Relaxed structures: P-31m BaSb2O6(11-20) on Cmce LaOS(201)

2 cells of BaSb2O6(11-20) on 2 of LaOS(201), with [0001] along [010]; the film is strained by +2.9% and −3.7% in the plane and +1.1% along its normal. The learned potential PET-MAD placed the film on the substrate, for up to three pairs of terminations. DFT then relaxed up to 6 Å on each side of the interface, with the rest of the substrate held and the rest of the film rigid, and the same atoms of each slab alone.

The strained slab of P-31m BaSb2O6(11-20) alone (14 Ba, 84 O and 28 Sb atoms), relaxed in r2SCAN+rVV10:
126
Lattice="5.9275 0 0 0 17.7275 0 0 0 32" pbc="T T F"
O 0.373 1.673 6.882
O 0.368 4.894 6.885
O 0.372 10.536 6.882
O 0.368 13.758 6.885
O 5.743 7.715 7.671
O 5.743 16.579 7.671
O 2.363 7.715 7.889
O 2.364 16.578 7.89
Sb 1.069 0.361 7.962
Ba 4.562 3.281 7.981
Sb 1.067 6.204 7.962
Sb 1.068 9.226 7.962
Ba 4.562 12.145 7.982
Sb 1.068 15.068 7.962
O 2.552 1.376 8.925
O 2.551 5.19 8.924
O 2.551 10.239 8.925
O 2.551 14.053 8.924
O 0.256 0.547 9.745
O 0.257 6.022 9.746
O 0.255 9.411 9.745
O 0.257 14.886 9.746
O 0.448 3.284 9.938
O 0.447 12.148 9.938
Ba 4.212 7.716 10.261
Ba 4.212 16.58 10.262
Sb 1.545 1.776 10.622
Sb 1.545 4.791 10.622
Sb 1.545 10.64 10.621
Sb 1.545 13.655 10.622
O 2.757 3.283 11.088
O 2.758 12.147 11.088
O 2.64 0.511 11.661
O 2.64 6.057 11.662
O 2.64 9.375 11.661
O 2.64 14.92 11.662
O 0.457 1.704 12.291
O 0.458 4.864 12.291
O 0.457 10.568 12.291
O 0.458 13.728 12.291
O 0.352 7.716 12.666
O 0.352 16.58 12.666
Sb 1.482 0.354 13.308
Ba 4.445 3.284 13.309
Sb 1.482 6.215 13.309
Sb 1.482 9.217 13.308
Ba 4.445 12.148 13.309
Sb 1.482 15.079 13.309
O 2.612 7.716 13.95
O 2.612 16.58 13.95
O 2.61 1.614 14.349
O 2.61 4.956 14.349
O 2.61 10.478 14.349
O 2.61 13.819 14.349
O 0.354 0.521 14.955
O 0.355 6.048 14.955
O 0.354 9.385 14.955
O 0.355 14.911 14.955
O 0.352 3.284 15.352
O 0.352 12.148 15.352
Sb 1.482 1.783 15.995
Sb 1.482 4.785 15.994
Ba 4.445 7.716 15.995
Sb 1.482 10.647 15.995
Sb 1.482 13.649 15.994
Ba 4.445 16.58 15.995
O 2.612 3.284 16.636
O 2.612 12.148 16.636
O 2.61 0.524 17.035
O 2.61 6.046 17.035
O 2.61 9.387 17.035
O 2.61 14.91 17.035
O 0.355 1.616 17.641
O 0.354 4.953 17.64
O 0.355 10.479 17.641
O 0.354 13.817 17.64
O 0.352 7.716 18.038
O 0.352 16.58 18.038
Sb 1.482 0.354 18.68
Ba 4.445 3.284 18.68
Sb 1.482 6.215 18.68
Sb 1.482 9.217 18.68
Ba 4.445 12.148 18.68
Sb 1.482 15.079 18.68
O 2.612 7.716 19.322
O 2.612 16.58 19.322
O 2.61 1.614 19.721
O 2.61 4.956 19.721
O 2.61 10.478 19.721
O 2.61 13.819 19.721
O 0.345 0.527 20.33
O 0.344 6.04 20.33
O 0.345 9.391 20.33
O 0.344 14.904 20.33
O 0.298 3.283 20.838
O 0.298 12.147 20.838
Sb 1.479 1.771 21.372
Sb 1.479 4.796 21.371
Sb 1.479 10.635 21.372
Sb 1.479 13.66 21.371
Ba 4.676 7.716 21.68
Ba 4.676 16.58 21.68
O 2.596 3.285 22.03
O 2.596 12.148 22.03
O 2.749 0.54 22.281
O 2.749 6.03 22.277
O 2.749 9.404 22.281
O 2.749 14.894 22.277
O 0.453 1.405 23.067
O 0.455 5.159 23.067
O 0.453 10.269 23.067
O 0.455 14.023 23.067
Ba 4.341 3.277 24.04
Ba 4.341 12.141 24.04
Sb 1.91 0.365 24.054
Sb 1.912 6.199 24.053
O 0.611 7.714 24.085
Sb 1.91 9.229 24.054
Sb 1.912 15.063 24.053
O 0.611 16.577 24.085
O 3.154 7.715 24.389
O 3.154 16.579 24.389
O 2.598 1.683 25.14
O 2.61 4.882 25.135
O 2.598 10.547 25.14
O 2.61 13.746 25.135
